Relaxed structures from a DFT study of these cases:
- bis(ethylcyclopentadienyl)ruthenium adsorbed on a full inhibitor layer of butylphosphonic acid (bound by BuPO3H2 + OH* → PC4H10O3* + H2O; 3.4 per nm²) on amorphous TiO2 with 4.1 OH per nm²
- the reaction [C4H9O3P]H* + Ru(EtCp)2 → [C4H9O3P]Ru(EtCp)* + EtCpH (Ru(EtCp)2 = bis(ethylcyclopentadienyl)ruthenium) at a full inhibitor layer of butylphosphonic acid (bound by BuPO3H2 + OH* → PC4H10O3* + H2O; 3.4 per nm²) on amorphous TiO2 with 4.1 OH per nm²
- the reaction O-H* + Ru(EtCp)2 → O-Ru(EtCp)* + EtCpH (Ru(EtCp)2 = bis(ethylcyclopentadienyl)ruthenium) at a full inhibitor layer of butylphosphonic acid (bound by BuPO3H2 + OH* → PC4H10O3* + H2O; 3.4 per nm²) on amorphous TiO2 with 4.1 OH per nm²
- bis(ethylcyclopentadienyl)ruthenium adsorbed on a full inhibitor layer of butylphosphonic acid (bound by BuPO3H2 + OH* → PC4H10O3* + H2O; 3.4 per nm²), less one molecule per cell, on amorphous TiO2 with 4.1 OH per nm²
- the reaction O-H* + Ru(EtCp)2 → O-Ru(EtCp)* + EtCpH (Ru(EtCp)2 = bis(ethylcyclopentadienyl)ruthenium) at a full inhibitor layer of butylphosphonic acid (bound by BuPO3H2 + OH* → PC4H10O3* + H2O; 3.4 per nm²), less one molecule per cell, on amorphous TiO2 with 4.1 OH per nm²
- the reaction [C4H9O3P]H* + Ru(EtCp)2 → [C4H9O3P]Ru(EtCp)* + EtCpH (Ru(EtCp)2 = bis(ethylcyclopentadienyl)ruthenium) at a full inhibitor layer of butylphosphonic acid (bound by BuPO3H2 + OH* → PC4H10O3* + H2O; 3.4 per nm²), less one molecule per cell, on amorphous TiO2 with 4.1 OH per nm²

They can include metastable forms and reference structures, such as a clean host or a free molecule. Learned potentials proposed many of the starting structures, and made any amorphous part.

A slab (C34H69O85P5RuTi36), relaxed in r2SCAN+rVV10 with the first 47 atoms held:
230
Lattice="13 0 0 -6.5 11.2583 0 0 0 32.5" pbc="T T F"
O 7.145 3.862 6
O -3.152 5.491 6.403
O 4.19 3.112 6.476
O 3.922 0.177 6.751
Ti 8.773 4.061 6.781
O -2.293 8.465 6.923
O 9.6 2.466 7.042
Ti 5.65 3.967 7.07
Ti -2.344 6.75 7.476
Ti 3.905 1.723 7.724
O 5.365 5.664 7.66
Ti -2.189 10.043 7.885
O -0.652 6.258 7.987
Ti 9.406 1.253 8.396
O 8.118 4.448 8.43
O 4.618 8.38 8.356
O 4.009 11.092 8.418
O 5.609 2.754 8.466
O 7.615 0.843 8.588
O 2.293 1.978 8.579
O -0.467 9.516 8.633
O -3.709 9.711 8.83
Ti 5.281 6.845 9.042
O 4.681 0.531 9.054
O -3.212 6.684 9.059
O 7.301 7.459 9.077
O 1.489 4.777 9.332
O 6.505 10.214 9.358
Ti 4.756 9.804 9.48
Ti 6.247 1.338 9.596
Ti 8.244 5.801 9.605
Ti 0.101 5.889 9.558
Ti -5.105 9.102 9.731
O 9.809 2.031 9.945
O 3.756 6.204 9.909
Ti 1.299 1.832 10.098
Ti 0.307 9.35 10.187
O 2.165 9.78 10.227
O -0.526 1.768 10.281
O 6.402 5.481 10.282
O 0.693 7.411 10.531
Ti 2.87 4.807 10.566
O -1.097 5.112 10.661
O 4.293 3.589 10.766
O 5.373 8.192 10.752
O -0.17 11.157 10.923
O 1.778 0.325 10.963
O 6.784 2.576 11.11
O 8.886 5.005 11.137
Ti 10.989 1.413 11.199
O 1.831 3.083 11.334
O -1.368 8.97 11.348
O 4.374 10.717 11.257
Ti 5.818 4.258 11.443
O -4.453 8.821 11.445
Ti -2.461 4.949 11.816
Ti 2.66 10.122 11.908
O 10.714 3.058 12.126
O 2.019 5.536 12.108
O 8.815 0.696 12.188
O 4.732 5.662 12.334
Ti 1.533 7.309 12.264
Ti -2.899 8.586 12.295
Ti 5.075 7.597 12.402
O 3.14 8.192 12.358
O 0.951 9.308 12.406
O -2.564 6.77 12.466
Ti 2.176 0.075 12.747
Ti 7.468 1.79 12.696
Ti -0.704 10.313 12.761
O -2.689 10.511 12.86
O 6.8 7.141 12.992
O 11.919 1.169 13.112
Ti 1.975 3.386 13.202
O 6.256 0.716 13.433
O 6.314 3.971 13.371
O 5.416 9.142 13.51
O 2.284 1.645 13.582
O -2.112 4.806 13.749
O 0.384 6.841 13.709
O -5.543 10.436 13.736
Ti -1.363 3.045 13.799
O 0.346 3.708 13.835
H 0.361 5.89 13.925
O -3.823 8.214 14.029
Ti 7.307 8.501 14.037
O 8.398 2.599 14.123
Ti 4.799 5.051 14.138
Ti 5.288 10.897 14.142
O 3.31 4.072 14.243
O -0.891 9.177 14.211
Ti -3.033 6.43 14.356
O 3.487 10.822 14.449
O 4.316 6.801 14.554
O 8.534 5.447 14.931
Ti 7.357 4.083 15.13
H 4.754 0.019 15.302
O 10.925 2.488 15.322
O 1.557 8.766 15.271
Ti -0.18 7.918 15.385
O -1.872 7.048 15.504
H 2.236 0.012 15.731
Ti 9.23 1.893 15.715
O 6.074 2.564 15.709
O 5.939 5.211 15.653
O 6.767 8.045 15.716
O 7.678 0.583 15.904
O 5.814 11.177 15.927
Ti 2.709 9.848 16.004
Ti 5.181 7.283 16.102
O 0.465 6.108 16.225
O 4.102 8.756 16.344
C 4.933 0.239 16.356
P 6.374 1.26 16.411
H 3.605 1.936 16.461
H -2.266 4.841 16.514
O 8.467 3.214 16.575
O 0.53 3.654 16.742
C 2.444 0.158 16.794
H -1.364 10.546 16.846
O 10.105 0.522 16.948
C 3.723 0.966 16.952
H -0.002 2.845 17.099
H -3.877 6.915 17.125
H -3.203 9.436 17.127
P 11.653 0.455 17.248
H 1.612 0.755 17.179
P 0.011 5.04 17.202
O -0.28 8.609 17.183
H -4.936 9.517 17.361
C -1.76 4.918 17.475
C -4.009 10.074 17.502
H 3.189 4.693 17.595
O -0.762 1.745 17.719
O 1.862 9.847 17.762
H 4.633 3.755 17.927
O 5.091 6.658 17.897
H 3.902 1.159 18.014
O 6.581 1.549 17.979
H -1.909 3.95 17.965
H 8.631 5.468 17.951
H 7.304 2.194 18.061
C 9.215 6.386 18.076
H -1.742 6.981 18.166
C -2.315 6.064 18.332
P 0.753 8.93 18.301
H 4.808 9.59 18.262
C 3.838 4.339 18.405
O 0.615 5.311 18.619
H -3.852 10.213 18.577
H 6.41 10.232 18.6
C 5.347 10.49 18.554
H 2.379 2.826 18.771
H 0.838 6.294 18.769
O 1.329 7.684 18.941
H 7.61 7.551 18.973
H -0.815 10.572 18.974
P 4.599 5.815 19.092
C 8.634 7.239 19.191
H -3.758 8.134 19.344
C 3.01 3.488 19.373
H -2.17 5.803 19.387
H 2.733 7.081 19.355
H 8.403 4.234 19.515
C -0.199 9.853 19.517
H 10.443 0.343 19.782
H 4.544 2.047 19.801
O 3.489 6.634 19.847
H 2.312 4.13 19.916
C 4.858 11.009 19.916
H -0.247 1.379 20.023
H -0.879 9.129 19.98
H 7.751 0.077 20.084
O 5.699 5.515 20.065
H 8.61 6.683 20.129
H 6.418 2.606 20.348
C 3.819 2.654 20.356
H 2.374 1.055 20.539
C 8.211 3.943 20.537
H 4.568 10.147 20.528
C 0.627 10.58 20.575
C 12.402 0.569 20.667
H 2.306 9.258 20.828
H -6.231 11.185 20.866
C 7.147 3.078 20.986
H 4.402 3.312 21.009
C 2.929 1.739 21.185
H 4.967 7.526 21.202
H -0.072 11.128 21.219
C 1.502 9.679 21.439
C 8.932 4.373 21.67
H 9.792 5.025 21.671
H 7.559 7.999 21.729
H 11.018 1.794 21.797
H 2.194 2.316 21.753
Ru 6.879 5.119 21.84
H 0.913 8.824 21.787
H 3.507 1.138 21.892
H 3.435 5.159 21.889
C 11.874 1.135 21.977
C 6.887 7.321 22.237
C 5.386 7.43 22.197
H 9.098 0.081 22.301
C 7.201 2.969 22.393
H -0.362 1.717 22.497
H 2.57 7.337 22.609
C 2.088 10.429 22.627
H 11.541 0.34 22.651
H 6.223 1.151 22.826
C 8.292 3.804 22.822
H 5.021 8.284 22.794
C 3.684 5.507 22.894
C 5.044 6.116 22.879
H 5.284 2.561 23.227
H 2.813 9.821 23.174
C 6.297 2.149 23.265
H 1.629 6.037 23.336
C 2.612 6.511 23.32
H 1.304 10.72 23.332
C 7.252 6.559 23.369
H 3.681 4.633 23.553
H 8.607 3.943 23.845
C 6.092 5.797 23.757
H 8.215 6.538 23.858
H 2.814 6.919 24.314
H 6.048 5.073 24.559
C 6.767 2.029 24.707
H 7.768 1.596 24.758
H 6.798 2.999 25.208
H 6.094 1.387 25.276

A slab (C27H59O85P5RuTi36), relaxed in r2SCAN+rVV10 with the first 47 atoms held:
213
Lattice="13 0 0 -6.5 11.2583 0 0 0 32.5" pbc="T T F"
O 7.145 3.862 6
O -3.152 5.491 6.403
O 4.19 3.112 6.476
O 3.922 0.177 6.751
Ti 8.773 4.061 6.781
O -2.293 8.465 6.923
O 9.6 2.466 7.042
Ti 5.65 3.967 7.07
Ti -2.344 6.75 7.476
Ti 3.905 1.723 7.724
O 5.365 5.664 7.66
Ti -2.189 10.043 7.885
O -0.652 6.258 7.987
Ti 9.406 1.253 8.396
O 8.118 4.448 8.43
O 4.618 8.38 8.356
O 4.009 11.092 8.418
O 5.609 2.754 8.466
O 7.615 0.843 8.588
O 2.293 1.978 8.579
O -0.467 9.516 8.633
O -3.709 9.711 8.83
Ti 5.281 6.845 9.042
O 4.681 0.531 9.054
O -3.212 6.684 9.059
O 7.301 7.459 9.077
O 1.489 4.777 9.332
O 6.505 10.214 9.358
Ti 4.756 9.804 9.48
Ti 6.247 1.338 9.596
Ti 8.244 5.801 9.605
Ti 0.101 5.889 9.558
Ti -5.105 9.102 9.731
O 9.809 2.031 9.945
O 3.756 6.204 9.909
Ti 1.299 1.832 10.098
Ti 0.307 9.35 10.187
O 2.165 9.78 10.227
O -0.526 1.768 10.281
O 6.402 5.481 10.282
O 0.693 7.411 10.531
Ti 2.87 4.807 10.566
O -1.097 5.112 10.661
O 4.293 3.589 10.766
O 5.373 8.192 10.752
O -0.17 11.157 10.923
O 1.778 0.325 10.963
O 6.783 2.572 11.103
O 8.888 5.008 11.138
Ti 10.99 1.418 11.201
O 1.832 3.083 11.335
O -1.366 8.968 11.35
O 4.376 10.719 11.257
Ti 5.82 4.255 11.439
O -4.455 8.82 11.446
Ti -2.459 4.953 11.819
Ti 2.662 10.125 11.9
O 10.722 3.065 12.13
O 2.025 5.537 12.111
O 8.814 0.694 12.174
O 4.748 5.663 12.335
Ti 1.535 7.31 12.267
Ti -2.9 8.586 12.293
Ti 5.075 7.601 12.405
O 3.139 8.192 12.357
O 0.955 9.303 12.409
O -2.563 6.771 12.472
Ti 2.184 0.083 12.746
Ti 7.458 1.777 12.689
Ti -0.7 10.292 12.776
O -2.688 10.505 12.864
O 6.799 7.159 12.992
O 11.927 1.179 13.111
Ti 1.988 3.389 13.203
O 6.265 0.694 13.445
O 6.315 3.945 13.362
O 5.398 9.159 13.524
O 2.3 1.649 13.587
O 0.409 6.841 13.736
O -5.543 10.452 13.732
Ti -1.347 3.056 13.801
O 0.363 3.712 13.844
O -2.099 4.813 13.755
H 0.396 5.89 13.953
O -3.821 8.218 14.027
Ti 7.315 8.525 14.028
O 8.407 2.578 14.107
Ti 4.816 5.045 14.139
O 3.323 4.073 14.246
O -0.89 9.155 14.22
Ti 5.28 10.918 14.154
Ti -3.034 6.434 14.363
O 4.315 6.804 14.536
O 3.475 10.91 14.472
O 8.543 5.444 14.939
Ti 7.366 4.058 15.119
O 10.944 2.499 15.328
O 1.53 8.807 15.286
Ti -0.177 7.893 15.417
H -1.658 11.115 15.363
O -1.899 7.069 15.533
O 5.958 5.164 15.636
Ti 9.256 1.884 15.694
O 6.089 2.509 15.725
O 6.782 8.084 15.708
H -4.191 10.974 15.822
O 7.718 0.548 15.916
O 5.823 11.232 15.926
Ti 2.651 9.928 16.006
Ti 5.141 7.402 16.051
O 0.419 6.073 16.212
O 4.096 8.861 16.29
C 5.016 0.123 16.405
P 6.407 1.214 16.436
H 3.569 1.72 16.5
O 8.482 3.207 16.545
H -2.331 4.802 16.509
O 0.457 3.66 16.782
H -1.21 10.461 16.924
C -3.959 11.13 16.88
O 10.115 0.546 16.985
C 3.765 0.77 17.005
H -3.004 9.184 17.127
H -0.049 2.84 17.163
P -0.059 5.049 17.227
H 1.683 0.41 17.296
P 11.665 0.463 17.268
H 8.647 6.44 17.312
O -0.199 8.484 17.262
H 4.5 3.783 17.542
H 3.09 4.833 17.499
C -1.843 4.911 17.477
H -4.72 9.196 17.492
C -3.803 9.783 17.573
O -0.766 1.748 17.777
O 5.088 6.718 17.798
O 1.879 9.842 17.784
O 6.607 1.512 17.996
H -1.975 3.944 17.975
H -2.11 7.007 17.952
H 3.945 0.993 18.061
H 7.109 2.337 18.111
C 3.815 4.361 18.173
H 8.607 5.002 18.229
H 4.81 9.587 18.246
C -2.462 6.036 18.309
C 9.007 6.066 18.277
P 0.887 8.803 18.338
H 6.461 10.153 18.457
C 5.409 10.453 18.52
H 2.481 2.752 18.6
O 0.497 5.364 18.648
H -3.57 9.92 18.636
H 0.945 6.291 18.74
O 1.611 7.57 18.844
P 4.777 5.686 18.905
H 9.093 2.098 19.141
H 7.424 7.318 19.137
C 3.081 3.464 19.176
H -0.731 10.301 19.177
H -2.123 5.938 19.344
C 8.414 6.94 19.382
H 4.801 2.236 19.561
O 6.008 5.195 19.602
H 3.098 6.909 19.554
H -3.913 7.778 19.577
H 2.365 4.064 19.742
C -0.038 9.604 19.658
H 10.641 0.249 19.931
C 5.068 10.92 19.943
H -0.07 1.325 20.014
C 8.875 2.659 20.041
O 3.865 6.428 19.957
C 3.998 2.713 20.132
Ru 7.995 4.586 20.064
H -0.642 8.825 20.135
H 1.38 11.131 20.167
H 2.801 0.914 20.286
H 10.78 3.801 20.366
H 8.352 6.476 20.416
H 6.772 2.059 20.526
H 4.846 10.031 20.544
C 12.677 0.455 20.625
C 9.773 3.574 20.681
C 0.816 10.349 20.684
H -5.922 11.089 20.665
C 7.648 2.637 20.777
H 4.488 3.427 20.8
H 2.552 9.084 20.818
C 3.249 1.665 20.942
H 0.139 10.862 21.379
H 2.436 2.118 21.516
C 1.78 9.481 21.483
H 3.907 1.148 21.645
C 9.081 4.128 21.8
C 7.756 3.558 21.879
H 1.25 8.609 21.883
C 12.294 0.892 22.032
H 11.406 1.531 22.013
H 2.931 11.157 22.234
H 0.098 1.455 22.51
H 5.748 3.824 22.503
H 9.47 4.883 22.469
C 2.426 10.266 22.616
H 12.064 0.032 22.667
C 6.744 3.787 22.949
H 3.167 9.668 23.15
H 1.677 10.597 23.341
H 6.919 4.764 23.407
H 6.597 1.71 23.562
C 6.798 2.685 24.01
H 7.784 2.637 24.477
H 6.057 2.86 24.791

A slab (C30H60O83P4RuTi36), relaxed in r2SCAN+rVV10 with the first 47 atoms held:
214
Lattice="13 0 0 -6.5 11.2583 0 0 0 32.5" pbc="T T F"
O 7.145 3.862 6
O -3.152 5.491 6.403
O 4.19 3.112 6.476
O 3.922 0.177 6.751
Ti 8.773 4.061 6.781
O -2.293 8.465 6.923
O 9.6 2.466 7.042
Ti 5.65 3.967 7.07
Ti -2.344 6.75 7.476
Ti 3.905 1.723 7.724
O 5.365 5.664 7.66
Ti -2.189 10.043 7.885
O -0.652 6.258 7.987
Ti 9.406 1.253 8.396
O 8.118 4.448 8.43
O 4.618 8.38 8.356
O 4.009 11.092 8.418
O 5.609 2.754 8.466
O 7.615 0.843 8.588
O 2.293 1.978 8.579
O -0.467 9.516 8.633
O -3.709 9.711 8.83
Ti 5.281 6.845 9.042
O 4.681 0.531 9.054
O -3.212 6.684 9.059
O 7.301 7.459 9.077
O 1.489 4.777 9.332
O 6.505 10.214 9.358
Ti 4.756 9.804 9.48
Ti 6.247 1.338 9.596
Ti 8.244 5.801 9.605
Ti 0.101 5.889 9.558
Ti -5.105 9.102 9.731
O 9.809 2.031 9.945
O 3.756 6.204 9.909
Ti 1.299 1.832 10.098
Ti 0.307 9.35 10.187
O 2.165 9.78 10.227
O -0.526 1.768 10.281
O 6.402 5.481 10.282
O 0.693 7.411 10.531
Ti 2.87 4.807 10.566
O -1.097 5.112 10.661
O 4.293 3.589 10.766
O 5.373 8.192 10.752
O -0.17 11.157 10.923
O 1.778 0.325 10.963
O 6.78 2.573 11.094
O 8.883 5.025 11.15
Ti 10.99 1.417 11.197
O 1.83 3.086 11.322
O -1.361 8.973 11.346
O 4.384 10.726 11.256
Ti 5.803 4.262 11.44
O -4.468 8.797 11.447
Ti -2.461 4.954 11.813
Ti 2.69 10.097 11.941
O 10.67 3.061 12.142
O 1.979 5.53 12.099
O 8.806 0.688 12.176
O 4.694 5.622 12.307
Ti 1.521 7.306 12.288
O 3.137 8.157 12.346
Ti -2.906 8.586 12.277
Ti 5.112 7.546 12.396
O 0.949 9.32 12.419
O -2.511 6.782 12.462
Ti 7.457 1.764 12.651
Ti -0.719 10.328 12.732
Ti 2.182 0.09 12.756
O -2.683 10.512 12.831
O 6.849 7.057 12.96
O 11.915 1.195 13.092
Ti 1.92 3.401 13.185
O 6.249 3.943 13.371
O 5.537 9.093 13.412
O 6.267 0.698 13.485
O 2.277 1.665 13.579
O -2.126 4.818 13.743
O -5.513 10.426 13.74
Ti -1.437 3.032 13.822
O 0.286 3.683 13.805
O 0.408 6.842 13.788
H 0.248 5.889 13.908
O -3.765 8.218 14.021
Ti 7.328 8.438 14.003
Ti 5.35 10.867 14.035
O 8.285 2.6 14.103
Ti 4.756 5.047 14.134
O 3.236 4.117 14.23
O -0.889 9.233 14.24
O 3.555 10.584 14.163
Ti -2.963 6.46 14.354
O 4.462 6.855 14.433
O 8.548 5.544 14.933
H 7.163 0.283 15.014
Ti 7.404 4.194 15.039
O 1.602 8.681 15.231
O 10.682 2.535 15.283
Ti -0.201 8.034 15.414
H 4.368 1.87 15.493
O -1.781 6.992 15.527
O 7.938 0.281 15.609
Ti 9.027 1.883 15.744
O 5.875 5.003 15.663
O 6.77 7.987 15.667
O 12.287 0.071 15.785
Ti 2.696 9.893 15.835
Ti 5.101 7.394 16.089
O 4.212 8.915 16.255
H 5.06 0.513 16.383
C 4.769 1.564 16.464
O 8.071 3.178 16.499
O 0.113 3.89 16.559
O 3.194 6.056 16.64
H 2.202 6.192 16.553
O 0.554 6.336 16.633
H 5.676 2.14 16.665
H 2.938 3.547 16.684
O 10.071 0.508 16.845
H -0.315 3.016 16.958
H -2.425 5.152 16.999
P 11.622 0.553 17.13
O -0.352 8.936 17.11
H 2.864 1.117 17.34
P -0.076 5.17 17.404
H -5.595 9.961 17.535
C 3.724 1.76 17.557
O -0.892 1.893 17.579
C 3.218 3.197 17.681
O 1.984 9.729 17.677
H 5.222 4.053 17.816
H 8.368 5.303 17.752
H 8.27 7.064 17.828
C -1.796 5.234 17.885
O 5.066 6.746 17.943
H 7.379 0.977 18.097
P 3.797 5.89 18.12
H -2.205 7.322 18.204
P 0.629 9.33 18.236
H 2.303 3.215 18.278
C 4.247 4.158 18.299
H 5.036 9.693 18.291
H 1.04 0.211 18.433
H -1.903 4.284 18.43
C 8.288 6.152 18.433
C -5.921 10.476 18.446
C 5.555 10.643 18.416
H 4.122 1.424 18.523
H -1.142 10.79 18.74
O 0.621 4.989 18.794
C -2.198 6.397 18.788
H -3.483 9.235 18.796
H 9.359 2.372 18.927
H 7.324 6.074 18.936
H 1.47 5.485 18.98
C 7.132 0.729 19.132
O 2.799 6.349 19.143
H 1.63 7.596 19.151
C -0.144 10.664 19.166
O 0.82 8.162 19.261
H 5.211 11.104 19.349
H 4.378 3.959 19.368
C -3.565 6.172 19.431
H 6.464 1.523 19.483
H -1.44 6.521 19.567
H 2.578 11.213 19.616
H 7.198 8.703 19.668
C -5.41 9.727 19.67
C -3.887 9.714 19.693
H -3.503 10.737 19.727
C 9.099 2.085 19.949
C 8.4 0.732 19.979
H 2.421 2.014 20.048
H -0.235 2.393 19.954
H 9.457 5.229 19.988
H -3.738 6.958 20.171
H -0.275 10.317 20.195
H 8.456 2.871 20.356
H 10.024 2.072 20.53
H -3.494 9.183 20.563
H -5.788 10.214 20.575
H 4.562 1.331 20.805
C 1.726 1.772 20.836
C 0.312 1.979 20.789
H 8.143 0.469 21.011
H 0.277 5.713 21.323
H 2.919 5.325 21.523
C 4.566 1.503 21.883
H -2.018 4.127 21.868
C -0.233 1.525 22.03
H 4.471 2.579 22.049
H -2.05 5.888 21.952
C 2.067 1.196 22.103
C 0.784 5.296 22.18
H 5.535 1.175 22.265
H 11.725 1.543 22.315
C 2.192 5.076 22.281
Ru 1.158 3.158 22.416
H -2.969 10.939 22.357
C -2.209 4.975 22.53
C 3.424 0.754 22.556
C 0.846 1.047 22.837
H 9.742 4.954 22.828
C 0.164 4.843 23.389
H 3.488 0.87 23.642
C 2.454 4.488 23.557
C -1.289 4.927 23.742
H 0.762 0.639 23.834
H 3.422 4.205 23.942
C 1.205 4.344 24.236
H -1.544 4.073 24.377
H -1.453 5.822 24.356
H 1.063 3.929 25.223

A slab (C30H60O83P4RuTi36), relaxed in r2SCAN+rVV10 with the first 47 atoms held:
214
Lattice="13 0 0 -6.5 11.2583 0 0 0 32.5" pbc="T T F"
O 7.145 3.862 6
O -3.152 5.491 6.403
O 4.19 3.112 6.476
O 3.922 0.177 6.751
Ti 8.773 4.061 6.781
O -2.293 8.465 6.923
O 9.6 2.466 7.042
Ti 5.65 3.967 7.07
Ti -2.344 6.75 7.476
Ti 3.905 1.723 7.724
O 5.365 5.664 7.66
Ti -2.189 10.043 7.885
O -0.652 6.258 7.987
Ti 9.406 1.253 8.396
O 8.118 4.448 8.43
O 4.618 8.38 8.356
O 4.009 11.092 8.418
O 5.609 2.754 8.466
O 7.615 0.843 8.588
O 2.293 1.978 8.579
O -0.467 9.516 8.633
O -3.709 9.711 8.83
Ti 5.281 6.845 9.042
O 4.681 0.531 9.054
O -3.212 6.684 9.059
O 7.301 7.459 9.077
O 1.489 4.777 9.332
O 6.505 10.214 9.358
Ti 4.756 9.804 9.48
Ti 6.247 1.338 9.596
Ti 8.244 5.801 9.605
Ti 0.101 5.889 9.558
Ti -5.105 9.102 9.731
O 9.809 2.031 9.945
O 3.756 6.204 9.909
Ti 1.299 1.832 10.098
Ti 0.307 9.35 10.187
O 2.165 9.78 10.227
O -0.526 1.768 10.281
O 6.402 5.481 10.282
O 0.693 7.411 10.531
Ti 2.87 4.807 10.566
O -1.097 5.112 10.661
O 4.293 3.589 10.766
O 5.373 8.192 10.752
O -0.17 11.157 10.923
O 1.778 0.325 10.963
O 6.78 2.57 11.096
Ti 10.99 1.418 11.199
O 8.886 5.027 11.15
O 1.828 3.087 11.319
O -1.362 8.972 11.338
O 4.382 10.729 11.255
Ti 5.805 4.26 11.438
O -4.467 8.796 11.448
Ti -2.458 4.955 11.816
Ti 2.69 10.097 11.941
O 10.669 3.062 12.149
O 1.977 5.529 12.1
O 8.804 0.687 12.183
O 4.694 5.618 12.305
Ti 1.518 7.307 12.29
O 3.136 8.158 12.345
Ti -2.903 8.587 12.274
Ti 5.111 7.546 12.396
O 0.947 9.322 12.415
O -2.504 6.783 12.464
Ti 7.455 1.766 12.66
Ti -0.72 10.337 12.722
Ti 2.181 0.09 12.755
O -2.682 10.515 12.824
O 6.849 7.053 12.957
O 11.915 1.195 13.094
Ti 1.918 3.404 13.182
O 6.251 3.939 13.371
O 5.54 9.091 13.41
O 6.265 0.7 13.488
O 2.272 1.666 13.573
O -2.119 4.821 13.748
O -5.513 10.425 13.739
Ti -1.441 3.034 13.831
O 0.286 3.674 13.811
O 0.406 6.85 13.791
H 0.242 5.898 13.916
O -3.763 8.219 14.017
Ti 7.331 8.436 13.996
Ti 5.358 10.869 14.037
O 8.279 2.593 14.118
Ti 4.755 5.041 14.127
O 3.237 4.109 14.23
O -0.895 9.234 14.224
O 3.562 10.582 14.168
Ti -2.955 6.466 14.357
O 4.459 6.85 14.425
O 8.559 5.543 14.937
H 7.161 0.262 15.05
Ti 7.41 4.198 15.04
O 1.608 8.685 15.221
O 10.667 2.525 15.284
Ti -0.201 8.06 15.412
H 4.046 1.847 15.476
O -1.78 7.011 15.531
O 7.941 0.268 15.636
O 5.883 5.027 15.655
O 6.782 7.98 15.663
O 12.298 0.077 15.785
Ti 9.017 1.878 15.764
Ti 2.718 9.879 15.836
Ti 5.119 7.37 16.075
O 4.228 8.892 16.242
H 4.938 0.538 16.257
C 4.598 1.571 16.377
H 5.491 2.202 16.437
O 8.06 3.184 16.506
O 0.013 3.933 16.55
O 3.171 6.007 16.624
H 2.182 6.173 16.55
O 0.533 6.364 16.649
O 10.079 0.496 16.85
H 2.705 3.462 16.911
H -0.381 3.045 16.966
P 11.631 0.558 17.13
H -2.468 5.258 17.06
O -0.347 9.05 17.071
P -0.115 5.204 17.418
H 2.868 1.034 17.516
C 3.721 1.712 17.616
O -0.897 1.901 17.581
H 5.152 4.021 17.647
O 2.044 9.655 17.693
H -5.441 10.241 17.684
C 3.174 3.124 17.841
H 8.382 5.464 17.791
H 8.328 7.226 17.843
C -1.822 5.322 17.935
O 5.051 6.713 17.925
H 6.66 1.111 18.055
P 3.786 5.848 18.096
P 0.66 9.302 18.214
H 5.168 9.659 18.197
C 4.258 4.127 18.267
H -2.145 7.425 18.255
C 5.568 10.649 18.414
H 4.269 1.384 18.507
H -1.947 4.378 18.485
C 8.313 6.323 18.462
H 2.383 3.096 18.593
C -5.911 10.633 18.594
H 0.94 0.405 18.712
H 8.177 0.671 18.808
O 0.607 4.972 18.789
C -2.175 6.5 18.84
H 7.34 6.272 18.95
C 7.097 0.733 18.982
H 7.167 3.519 18.971
H 1.464 5.454 18.964
O 2.795 6.303 19.129
H 1.592 7.502 19.071
O 0.75 8.025 19.113
H -3.406 9.55 19.123
H 4.563 3.972 19.307
H -1.024 10.561 19.337
C 0.07 10.592 19.305
H 5.079 11.01 19.326
C -3.553 6.334 19.476
H -1.415 6.591 19.62
H 7.268 8.767 19.655
H 8.59 2.931 19.814
C -5.451 9.815 19.794
C 7.506 3.054 19.898
C -3.945 9.932 19.995
C 6.832 1.708 20.126
H 9.432 5.407 20.061
H 3.186 8.781 20.065
H -3.655 10.978 20.131
H -3.71 7.147 20.19
H 5.75 1.84 20.252
H 0.439 10.298 20.295
H 5.708 7.173 20.42
H 7.314 3.747 20.719
H 7.022 10.159 20.692
H 9.281 0.072 20.866
H -3.604 9.377 20.871
C 3.387 9.179 21.048
H 7.192 1.264 21.061
H -0.47 8.536 21.235
H 6.029 5.77 21.445
H 1.021 6.196 21.353
C 5.737 6.823 21.453
C 3.176 10.527 21.471
H 3.626 6.425 21.566
H -1.375 5.798 22.011
H 6.513 7.386 21.977
H -0.411 4.322 22.107
C 4.369 7.008 22.114
C 3.945 8.441 22.14
C -0.075 8.609 22.237
C 0.731 6.145 22.407
C -0.548 5.316 22.537
Ru 1.98 9.184 22.727
C 3.608 10.635 22.829
H -0.524 10.72 22.844
H 1.552 5.653 22.936
C 0.561 7.534 22.933
H 4.391 6.624 23.139
C -0.104 9.755 23.087
C 4.086 9.353 23.236
H 10.079 0.268 23.437
H -0.839 5.205 23.583
C 0.916 8.027 24.229
H 4.478 9.101 24.211
C 0.513 9.395 24.324
H 1.418 7.458 24.999
H 0.649 10.04 25.179
